Relaxed crystal structures

YbAu2Si2 (I4/mmm), relaxed in r2SCAN:
{"group": "I4/mmm", "cell": {"a": 4.292, "c": 10.038}, "sites": [["Yb", "2a", 0, 0, 0], ["Au", "4d", 0, 0.5, 0.25], ["Si", "4e", 0, 0, 0.3863]]}

NaAu2Si2 (I4/mmm), relaxed in r2SCAN:
{"group": "I4/mmm", "cell": {"a": 4.373, "c": 9.798}, "sites": [["Na", "2a", 0, 0, 0], ["Au", "4d", 0, 0.5, 0.25], ["Si", "4e", 0, 0, 0.3808]]}

CaAu2Be2 (I4/mmm), relaxed in r2SCAN:
{"group": "I4/mmm", "cell": {"a": 4.356, "c": 8.916}, "sites": [["Ca", "2a", 0, 0, 0], ["Au", "4d", 0, 0.5, 0.25], ["Be", "4e", 0, 0, 0.3655]]}

SrAu2Be2 (I4/mmm), relaxed in r2SCAN:
{"group": "I4/mmm", "cell": {"a": 4.378, "c": 9.965}, "sites": [["Sr", "2a", 0, 0, 0], ["Au", "4d", 0, 0.5, 0.25], ["Be", "4e", 0, 0, 0.3431]]}

NaAu2Al2 (I4/mmm), relaxed in r2SCAN:
{"group": "I4/mmm", "cell": {"a": 4.578, "c": 9.872}, "sites": [["Na", "2a", 0, 0, 0], ["Au", "4d", 0, 0.5, 0.25], ["Al", "4e", 0, 0, 0.3657]]}
